Relaxed crystal structures

Pd15AuSb4 (P4/mmm), relaxed in r2SCAN:
{"group": "P4/mmm", "cell": {"a": 4.017, "c": 19.988}, "sites": [["Pd", "1a", 0, 0, 0], ["Pd", "2e", 0, 0.5, 0.5], ["Pd", "2g", 0, 0, 0.2035], ["Pd", "2g", 0, 0, 0.4014], ["Pd", "4i", 0, 0.5, 0.0997], ["Pd", "4i", 0, 0.5, 0.3009], ["Au", "1c", 0.5, 0.5, 0], ["Sb", "2h", 0.5, 0.5, 0.1901], ["Sb", "2h", 0.5, 0.5, 0.3975]]}

Pd12Au3Sb (P4/mmm), relaxed in r2SCAN:
{"group": "P4/mmm", "cell": {"a": 4.007, "c": 15.634}, "sites": [["Pd", "1a", 0, 0, 0], ["Pd", "1b", 0, 0, 0.5], ["Pd", "2g", 0, 0, 0.2491], ["Pd", "4i", 0, 0.5, 0.1245], ["Pd", "4i", 0, 0.5, 0.376], ["Au", "1c", 0.5, 0.5, 0], ["Au", "2h", 0.5, 0.5, 0.2493], ["Sb", "1d", 0.5, 0.5, 0.5]]}

Pd12Au3Sb (Im-3m), relaxed in r2SCAN:
{"group": "Im-3m", "cell": {"a": 7.94}, "sites": [["Sb", "2a", 0, 0, 0], ["Au", "6b", 0, 0.5, 0.5], ["Pd", "24h", 0, 0.249, 0.249]]}

Pd8Sb3 (R-3c), relaxed in r2SCAN:
{"group": "R-3c", "cell": {"a": 7.664, "c": 43.42}, "sites": [["Pd", "12c", 0, 0, 0.0614], ["Pd", "12c", 0, 0, 0.2184], ["Pd", "36f", 0.0025, 0.2595, 0.1145], ["Pd", "36f", 0.0062, 0.3621, 0.8508], ["Sb", "6b", 0, 0, 0], ["Sb", "12c", 0, 0, 0.1574], ["Sb", "18e", 0.3181, 0, 0.25]]}

Pd2Sb (Cmc21), relaxed in LDA:
{"group": "Cmc2_1", "cell": {"a": 3.367, "b": 17.338, "c": 6.866}, "sites": [["Pd", "4a", 0, 0.0391, 0], ["Pd", "4a", 0, 0.1753, 0.4008], ["Pd", "4a", 0, 0.3304, 0.5541], ["Pd", "4a", 0, 0.4135, 0.1787], ["Sb", "4a", 0, 0.2055, 0.7786], ["Sb", "4a", 0, 0.4431, 0.808]]}
